Relaxed crystal structures

CuSiO (Cmcm), relaxed in r2SCAN:
{"group": "Cmcm", "cell": {"a": 2.813, "b": 43.842, "c": 2.746}, "sites": [["Cu", "4c", 0, 0.1569, 0.25], ["Cu", "4c", 0, 0.7319, 0.25], ["Si", "4c", 0, 0.3125, 0.25], ["Si", "4c", 0, 0.5568, 0.25], ["O", "4c", 0, 0.0374, 0.25], ["O", "4c", 0, 0.4233, 0.25]]}

CuSiO (P2221), relaxed in r2SCAN:
{"group": "P222_1", "cell": {"a": 3.72, "b": 4.445, "c": 4.716}, "sites": [["Cu", "2a", 0.5419, 0, 0], ["O", "2b", 0.1214, 0.5, 0], ["Si", "2c", 0, 0.2557, 0.25]]}

CuSiO (C2), relaxed in r2SCAN:
{"group": "C2", "cell": {"a": 8.685, "b": 5.021, "c": 45.68, "beta": 90.37}, "sites": [["Si", "4c", 0.2384, 0.7583, 0.0197], ["Si", "4c", 0.0024, 0.4709, 0.059], ["Si", "4c", 0.2656, 0.2556, 0.0985], ["Si", "4c", 0.2397, 0.7549, 0.1377], ["Si", "4c", 0.001, 0.4738, 0.1772], ["Si", "4c", 0.2652, 0.26, 0.2164], ["Si", "4c", 0.2494, 0.7588, 0.2584], ["O", "4c", 0.2085, 0.0449, 0.0047], ["O", "4c", 0.0804, 0.66, 0.0346], ["O", "4c", 0.3731, 0.7832, 0.0441], ["O", "4c", 0.1323, 0.2837, 0.0738], ["O", "4c", 0.4238, 0.1568, 0.0837], ["O", "4c", 0.2967, 0.5407, 0.1137], ["O", "4c", 0.2099, 0.0404, 0.1225], ["O", "4c", 0.0815, 0.652, 0.1522], ["O", "4c", 0.3704, 0.7853, 0.1628], ["O", "4c", 0.1264, 0.2817, 0.1928], ["O", "4c", 0.4237, 0.1748, 0.2006], ["O", "4c", 0.2844, 0.5466, 0.2319], ["O", "4c", 0.2245, 0.0396, 0.2408], ["Si", "4c", 0.0258, 0.7274, 0.29], ["Si", "4c", 0.4637, 0.7284, 0.2927], ["Cu", "4c", 0.2433, 0.3505, 0.2962], ["Si", "4c", 0.3255, 0.2142, 0.3422], ["Cu", "4c", 0.3251, 0.7146, 0.3383], ["Cu", "4c", 0.58, 0.478, 0.3358], ["Cu", "4c", 0.5682, 0.9829, 0.3368], ["Si", "4c", 0.6647, 0.2181, 0.384], ["Cu", "4c", 0.6588, 0.7168, 0.3849], ["Cu", "4c", 0.9134, 0.4675, 0.3854], ["Cu", "4c", 0.9126, 0.9665, 0.3849], ["Si", "4c", -0.003, 0.2173, 0.431], ["Cu", "4c", -0.0017, 0.7189, 0.431], ["Cu", "4c", 0.2471, 0.4675, 0.4311], ["Cu", "4c", 0.248, 0.9674, 0.4312], ["Si", "4c", 0.3316, 0.2183, 0.477], ["Cu", "4c", 0.3328, 0.7179, 0.4771], ["Cu", "4c", 0.5824, 0.4677, 0.477], ["Cu", "4c", 0.582, 0.9686, 0.477]]}

Cu3Si (Pm-3m), no spin, relaxed in r2SCAN:
{"group": "Pm-3m", "cell": {"a": 3.596}, "sites": [["Si", "1a", 0, 0, 0], ["Cu", "3c", 0, 0.5, 0.5]]}

CuSiO (C222), relaxed in r2SCAN:
{"group": "C222", "cell": {"a": 84.247, "b": 5.107, "c": 5.059}, "sites": [["Si", "2a", 0, 0, 0], ["Si", "2c", 0.5, 0, 0.5], ["Cu", "2b", 0, 0.5, 0], ["Cu", "2d", 0, 0, 0.5], ["Cu", "8l", 0.0214, 0.2501, 0.2496], ["Cu", "8l", 0.0214, 0.2505, 0.7489], ["Si", "4e", 0.0425, 0, 0], ["Si", "4f", 0.5428, 0, 0.5], ["Cu", "4e", 0.5429, 0, 0], ["Cu", "4f", 0.0428, 0, 0.5], ["Cu", "8l", 0.0637, 0.2484, 0.2479], ["Cu", "8l", 0.0648, 0.249, 0.7408], ["Si", "4e", 0.0843, 0, 0], ["Si", "4f", 0.5863, 0, 0.5], ["Cu", "4e", 0.5848, 0, 0], ["Cu", "4f", 0.0876, 0, 0.5], ["Si", "8l", 0.103, 0.252, 0.2203], ["O", "8l", 0.1217, 0.2694, 0.1244], ["Si", "4e", 0.6328, 0, 0], ["O", "8l", 0.1435, 0.4028, 0.7537], ["Si", "4f", 0.6538, 0, 0.5], ["O", "8l", 0.1643, 0.7497, 0.5871], ["Si", "4f", 0.1749, 0, 0.5], ["O", "8l", 0.1856, 0.917, 0.2502], ["Si", "4e", 0.1964, 0, 0], ["O", "8l", 0.2071, 0.2499, 0.081], ["Si", "4e", 0.7177, 0, 0], ["O", "8l", 0.2285, 0.4195, 0.75], ["Si", "4f", 0.7393, 0, 0.5], ["O", "4k", 0.25, 0.25, 0.4199]]}

CuSiO (C2), relaxed in r2SCAN:
{"group": "C2", "cell": {"a": 8.897, "b": 5.048, "c": 47.986, "beta": 91.91}, "sites": [["O", "2a", 0, 0.08, 0], ["Si", "4c", 0.0012, -0.0099, 0.0322], ["O", "4c", 0.9445, 0.2363, 0.0506], ["O", "4c", 0.8926, 0.7363, 0.0352], ["O", "4c", 0.1686, 0.9083, 0.0429], ["Si", "4c", 0.3359, -0.0099, 0.0535], ["O", "4c", 0.3371, 0.0799, 0.0857], ["Si", "4c", 0.3383, -0.0102, 0.1179], ["O", "4c", 0.2816, 0.2359, 0.1363], ["O", "4c", 0.2298, 0.7359, 0.1209], ["O", "4c", 0.5057, 0.908, 0.1286], ["Si", "4c", 0.673, -0.0103, 0.1392], ["O", "4c", 0.6741, 0.0797, 0.1714], ["Si", "4c", 0.6739, -0.0084, 0.2037], ["O", "4c", 0.6174, 0.2391, 0.2218], ["O", "4c", 0.5646, 0.7387, 0.2066], ["O", "4c", 0.8409, 0.9092, 0.2145], ["Si", "4c", 0.0085, -0.0082, 0.2249], ["O", "4c", 0.0114, 0.0806, 0.2573], ["Si", "4c", -0.0329, 0.0278, 0.2896], ["Si", "4c", 0.3002, 0.0021, 0.3283], ["Cu", "4c", 0.2946, 0.506, 0.3242], ["Si", "4c", 0.0611, 0.2968, 0.3251], ["Cu", "4c", 0.0543, 0.7654, 0.3262], ["Si", "4c", -0.0201, 0.0225, 0.3688], ["Cu", "4c", -0.0185, 0.5223, 0.3704], ["Cu", "4c", 0.2307, 0.2715, 0.3701], ["Cu", "4c", 0.231, 0.7698, 0.3707], ["Si", "4c", 0.6551, 0.0266, 0.4137], ["Cu", "4c", 0.6539, 0.5252, 0.4135], ["Cu", "4c", 0.905, 0.2737, 0.4134], ["Cu", "4c", 0.9035, 0.7728, 0.4138], ["Si", "4c", 0.3267, 0.0237, 0.4571], ["Cu", "4c", 0.3275, 0.5246, 0.4567], ["Cu", "4c", 0.5774, 0.2747, 0.4568], ["Cu", "4c", 0.5771, 0.7749, 0.4566], ["Si", "2b", 0, 0.0216, 0.5], ["Cu", "2b", 0, 0.5221, 0.5], ["Cu", "4c", 0.2496, 0.2727, 0.4999]]}

CuSiO (C222), relaxed in r2SCAN:
{"group": "C222", "cell": {"a": 76.138, "b": 5.058, "c": 5.125}, "sites": [["Cu", "2a", 0, 0, 0], ["Cu", "2c", 0.5, 0, 0.5], ["Si", "2b", 0, 0.5, 0], ["Si", "2d", 0, 0, 0.5], ["Cu", "8l", 0.0236, 0.2486, 0.251], ["Cu", "8l", 0.0237, 0.2502, 0.7505], ["Cu", "4e", 0.0474, 0, 0], ["Cu", "4f", 0.5473, 0, 0.5], ["Si", "4e", 0.5469, 0, 0], ["Si", "4f", 0.0475, 0, 0.5], ["Cu", "8l", 0.0724, 0.2327, 0.2491], ["Cu", "8l", 0.0696, 0.2545, 0.7562], ["Si", "4e", 0.5928, 0, 0], ["Si", "4f", 0.0957, 0, 0.5], ["Cu", "4f", 0.5925, 0, 0.5], ["Si", "8l", 0.1138, 0.2249, 0.8077], ["O", "4e", 0.122, 0, 0], ["O", "8l", 0.131, 0.3996, 0.7325], ["Si", "4f", 0.6436, 0, 0.5], ["O", "8l", 0.1555, 0.7479, 0.5896], ["Si", "4f", 0.1672, 0, 0.5], ["O", "8l", 0.1789, 0.917, 0.2503], ["Si", "4e", 0.1906, 0, 0], ["O", "8l", 0.2025, 0.2499, 0.0805], ["Si", "4e", 0.7145, 0, 0], ["O", "8l", 0.2262, 0.421, 0.75], ["Si", "4f", 0.738, 0, 0.5], ["O", "4k", 0.25, 0.25, 0.4209]]}

Cu13Si12O12 (C222), no spin, relaxed in r2SCAN:
{"group": "C222", "cell": {"a": 77.396, "b": 5.045, "c": 5.106}, "sites": [["Cu", "2a", 0, 0, 0], ["Cu", "2c", 0.5, 0, 0.5], ["Si", "2b", 0, 0.5, 0], ["Si", "2d", 0, 0, 0.5], ["Cu", "8l", 0.0232, 0.2485, 0.2511], ["Cu", "8l", 0.0234, 0.2498, 0.7508], ["Cu", "4e", 0.047, 0, 0], ["Cu", "4f", 0.5466, 0, 0.5], ["Si", "4e", 0.546, 0, 0], ["Si", "4f", 0.0467, 0, 0.5], ["Cu", "8l", 0.0709, 0.2445, 0.2686], ["Cu", "8l", 0.069, 0.2621, 0.7586], ["Si", "4e", 0.5934, 0, 0], ["Si", "4f", 0.0965, 0, 0.5], ["Cu", "4f", 0.5936, 0, 0.5], ["Cu", "4e", 0.0903, 0, 0], ["Si", "8l", 0.1156, 0.2304, 0.804], ["O", "4e", 0.1239, 0, 0], ["O", "8l", 0.1329, 0.4001, 0.7348], ["Si", "4f", 0.6452, 0, 0.5], ["O", "8l", 0.1569, 0.7481, 0.5906], ["Si", "4f", 0.1684, 0, 0.5], ["O", "8l", 0.18, 0.9153, 0.2503], ["Si", "4e", 0.1915, 0, 0], ["O", "8l", 0.2032, 0.2499, 0.0826], ["Si", "4e", 0.715, 0, 0], ["O", "8l", 0.2266, 0.4187, 0.75], ["Si", "4f", 0.7382, 0, 0.5], ["O", "4k", 0.25, 0.25, 0.4186]]}

CuSiO (C2), relaxed in r2SCAN:
{"group": "C2", "cell": {"a": 8.732, "b": 4.948, "c": 44.294, "beta": 90.72}, "sites": [["O", "2a", 0, 0.088, 0], ["Si", "4c", -0.0055, -0.0069, 0.0348], ["O", "4c", 0.9456, 0.2479, 0.0552], ["O", "4c", 0.874, 0.7479, 0.0377], ["O", "4c", 0.1598, 0.8879, 0.0464], ["Si", "4c", 0.325, -0.007, 0.0581], ["O", "4c", 0.3192, 0.0878, 0.0929], ["Si", "4c", 0.3116, -0.0087, 0.1276], ["O", "4c", 0.2614, 0.2449, 0.1481], ["O", "4c", 0.1919, 0.7441, 0.13], ["O", "4c", 0.4763, 0.887, 0.1397], ["Si", "4c", 0.6423, -0.0078, 0.1509], ["O", "4c", 0.6387, 0.0899, 0.1854], ["Si", "4c", 0.6205, 0.1132, 0.2213], ["O", "4c", 0.5745, 0.4199, 0.2294], ["O", "4c", 0.4851, 0.9189, 0.2331], ["O", "4c", 0.7802, 1.0316, 0.2377], ["Si", "4c", -0.0453, 0.1179, 0.2463], ["Si", "4c", -0.0092, 0.1093, 0.2988], ["Si", "4c", 0.481, 0.1192, 0.313], ["Cu", "4c", 0.2364, 0.8754, 0.3116], ["Si", "4c", 0.3597, 0.5371, 0.3477], ["Cu", "4c", 0.3624, 0.0465, 0.361], ["Cu", "4c", 0.6181, 0.2618, 0.3611], ["Cu", "4c", 0.6172, 0.7736, 0.3445], ["Si", "4c", -0.0041, 0.6434, 0.4079], ["Cu", "4c", -0.0037, 0.1428, 0.3967], ["Cu", "4c", 0.2453, 0.3904, 0.3997], ["Cu", "4c", 0.2462, 0.8917, 0.4084], ["Si", "4c", 0.3333, 0.6354, 0.4515], ["Cu", "4c", 0.3341, 0.1409, 0.4533], ["Cu", "4c", 0.5811, 0.3862, 0.4537], ["Cu", "4c", 0.5825, 0.8799, 0.4502], ["Si", "2b", 0, 0.6402, 0.5], ["Cu", "2b", 0, 0.1471, 0.5], ["Cu", "4c", 0.2482, 0.3964, 0.499]]}

CuSiO (P1), relaxed in r2SCAN:
{"group": "P1", "cell": {"a": 4.991, "b": 4.959, "c": 49.741, "alpha": 91.88, "beta": 88.31, "gamma": 118.89}, "sites": [["Si", "1a", 0.979, 0.993, 0.031], ["O", "1a", 0.8773, 0.202, 0.0496], ["O", "1a", 0.7426, 0.631, 0.0341], ["O", "1a", 0.3121, 0.0599, 0.0405], ["Si", "1a", 0.6337, 0.3279, 0.0518], ["O", "1a", 0.6018, 0.4147, 0.0828], ["Si", "1a", 0.5893, 0.3213, 0.1137], ["O", "1a", 0.4857, 0.5284, 0.1323], ["O", "1a", 0.3545, 0.9581, 0.1164], ["O", "1a", 0.9213, 0.3882, 0.1235], ["Si", "1a", 0.2444, 0.657, 0.1344], ["O", "1a", 0.2163, 0.7474, 0.1652], ["Si", "1a", 0.1591, 0.7689, 0.1969], ["O", "1a", 0.055, 0.0272, 0.2024], ["O", "1a", 0.8877, 0.4459, 0.2078], ["O", "1a", 0.4714, 0.8609, 0.2126], ["Si", "1a", 0.8225, 0.1153, 0.219], ["Si", "1a", 0.9012, 0.1475, 0.2655], ["Si", "1a", 0.8728, 0.6523, 0.2783], ["Cu", "1a", 0.3884, 0.1642, 0.2771], ["Si", "1a", 0.6243, 0.9525, 0.3089], ["Cu", "1a", 0.625, 0.4656, 0.321], ["Cu", "1a", 0.1354, 0.9367, 0.321], ["Cu", "1a", 0.1408, 0.448, 0.3059], ["Si", "1a", 0.8786, 0.7034, 0.3629], ["Cu", "1a", 0.8835, 0.2023, 0.3519], ["Cu", "1a", 0.3815, 0.7, 0.3552], ["Cu", "1a", 0.3785, 0.2027, 0.3633], ["Si", "1a", 0.5412, 0.0304, 0.4013], ["Cu", "1a", 0.5452, 0.5389, 0.4038], ["Cu", "1a", 0.0374, 0.028, 0.4036], ["Cu", "1a", 0.0431, 0.523, 0.3994], ["Si", "1a", 0.8545, 0.7167, 0.446], ["Cu", "1a", 0.854, 0.2182, 0.4435], ["Cu", "1a", 0.353, 0.7177, 0.4441], ["Cu", "1a", 0.3547, 0.2182, 0.4456], ["Cu", "1a", 0.0123, 0.5599, 0.4863], ["Cu", "1a", 0.014, 0.0605, 0.4878], ["Cu", "1a", 0.513, 0.56, 0.4884], ["Si", "1a", 0.5126, 0.0615, 0.4859], ["Cu", "1a", 0.3239, 0.2554, 0.5325], ["Cu", "1a", 0.3295, 0.7503, 0.5283], ["Cu", "1a", 0.8217, 0.2394, 0.5281], ["Si", "1a", 0.8257, 0.7479, 0.5306], ["Cu", "1a", -0.0117, 0.5758, 0.5686], ["Cu", "1a", 0.9851, 0.0784, 0.5767], ["Cu", "1a", 0.4832, 0.576, 0.58], ["Si", "1a", 0.4881, 0.075, 0.569], ["Cu", "1a", 0.2256, 0.3305, 0.626], ["Cu", "1a", 0.231, 0.842, 0.6109], ["Cu", "1a", 0.7415, 0.3131, 0.6109], ["Si", "1a", 0.7421, 0.8263, 0.623], ["Cu", "1a", 0.9779, 0.6148, 0.6548], ["Si", "1a", 0.494, 0.1267, 0.6536], ["Si", "1a", 0.465, 0.6315, 0.6664], ["Si", "1a", 0.5441, 0.6644, 0.7129], ["O", "1a", 0.8953, 0.9189, 0.7192], ["O", "1a", 0.479, 0.3339, 0.7241], ["O", "1a", 0.3118, 0.7528, 0.7295], ["Si", "1a", 0.2074, 0.0109, 0.7349], ["O", "1a", 0.1496, 0.0324, 0.7666], ["Si", "1a", 0.1211, 0.1233, 0.7974], ["O", "1a", 0.444, 0.392, 0.8084], ["O", "1a", 0.0106, 0.8223, 0.8155], ["O", "1a", 0.88, 0.2524, 0.7995], ["Si", "1a", 0.7762, 0.4591, 0.8181], ["O", "1a", 0.7639, 0.3651, 0.849], ["Si", "1a", 0.7295, 0.4451, 0.8802], ["O", "1a", 0.0497, 0.714, 0.8918], ["O", "1a", 0.6231, 0.1399, 0.8976], ["O", "1a", 0.4809, 0.5649, 0.8829], ["Si", "1a", 0.3829, 0.7783, 0.9018], ["Si", "1a", 0.3688, 0.6702, 0.9473], ["O", "1a", 0.1286, 0.3086, 0.9515], ["O", "1a", 0.702, 0.7345, 0.9573], ["O", "1a", 0.2708, 0.8836, 0.9661], ["Si", "1a", 0.0223, 1.0034, 0.9689], ["O", "1a", -0.012, 0.0834, 0]]}

CuSiO (P-1), relaxed in r2SCAN:
{"group": "P-1", "cell": {"a": 4.697, "b": 4.817, "c": 31.084, "alpha": 88.37, "beta": 90.67, "gamma": 60.68}, "sites": [["Cu", "1a", 0, 0, 0], ["Cu", "2i", 0.0168, 0.395, 0.1785], ["Cu", "2i", 0.0218, 0.892, 0.1888], ["Cu", "2i", 0.0489, 0.5041, 0.9624], ["Cu", "2i", 0.2229, 0.7789, 0.9087], ["Cu", "2i", 0.2209, 0.2745, 0.8895], ["Cu", "2i", 0.275, 0.7196, 0.0727], ["Cu", "2i", 0.5097, 0.0401, 0.038], ["Si", "1e", 0.5, 0.5, 0], ["Si", "2i", 0.0867, 0.5446, 0.4516], ["Si", "2i", 0.1615, -0.0052, 0.3186], ["Si", "2i", 0.2698, 0.2145, 0.1066], ["Si", "2i", 0.4036, 0.9047, 0.4171], ["Si", "2i", 0.4822, 0.0979, 0.8223], ["Si", "2i", 0.4725, 0.6105, 0.793], ["Si", "2i", 0.5205, 0.6425, 0.7183], ["O", "1g", 0, 0.5, 0.5], ["O", "2i", 0.2049, 0.713, 0.6883], ["O", "2i", 0.1904, 0.8172, 0.4495], ["O", "2i", 0.177, 0.6769, 0.3003], ["O", "2i", 0.2189, 0.3687, 0.5809], ["O", "2i", 0.262, 0.9503, 0.3688], ["O", "2i", 0.3889, 0.224, 0.4344], ["O", "2i", 0.4062, 0.0649, 0.2901]]}

CuSiO (C2), no spin, relaxed in r2SCAN:
{"group": "C2", "cell": {"a": 8.601, "b": 4.957, "c": 36.891, "beta": 90.81}, "sites": [["O", "2a", 0, 0.888, 0], ["O", "4c", 0.7913, 0.2615, 0.0098], ["Si", "4c", 0.1659, 1.0005, 0.0142], ["O", "4c", 0.1604, 0.0895, 0.0561], ["Si", "4c", 0.153, 0.9999, 0.098], ["O", "4c", 0.1093, 0.2604, 0.122], ["O", "4c", 0.0279, 0.7597, 0.1019], ["O", "4c", 0.3183, 0.888, 0.1127], ["Si", "4c", 0.4849, 1.0007, 0.1264], ["O", "4c", 0.481, 0.0909, 0.1681], ["Si", "4c", 0.4688, 0.1033, 0.2114], ["O", "4c", 0.4302, 0.409, 0.2231], ["O", "4c", 0.3318, 0.9081, 0.2254], ["O", "4c", 0.6312, 0.01, 0.2299], ["Si", "4c", 0.8047, 0.1075, 0.2418], ["Si", "4c", 0.8324, 0.1076, 0.3051], ["Si", "4c", 0.8319, 0.6099, 0.3275], ["Cu", "4c", 0.0806, 0.3558, 0.3242], ["Cu", "4c", 0.084, 0.8585, 0.3242], ["Si", "4c", 0.4936, 0.6088, 0.3861], ["Cu", "4c", 0.4924, 0.1092, 0.3828], ["Cu", "4c", 0.7441, 0.3602, 0.385], ["Cu", "4c", 0.7439, 0.8587, 0.3847], ["Si", "4c", 0.8312, 0.6089, 0.4429], ["Cu", "4c", 0.8302, 0.1088, 0.4427], ["Cu", "4c", 0.08, 0.3591, 0.4422], ["Cu", "4c", 0.08, 0.8588, 0.4423], ["Si", "2b", 0, 0.109, 0.5], ["Cu", "2b", 0, 0.6087, 0.5], ["Cu", "4c", 0.25, 0.3588, 0.5]]}
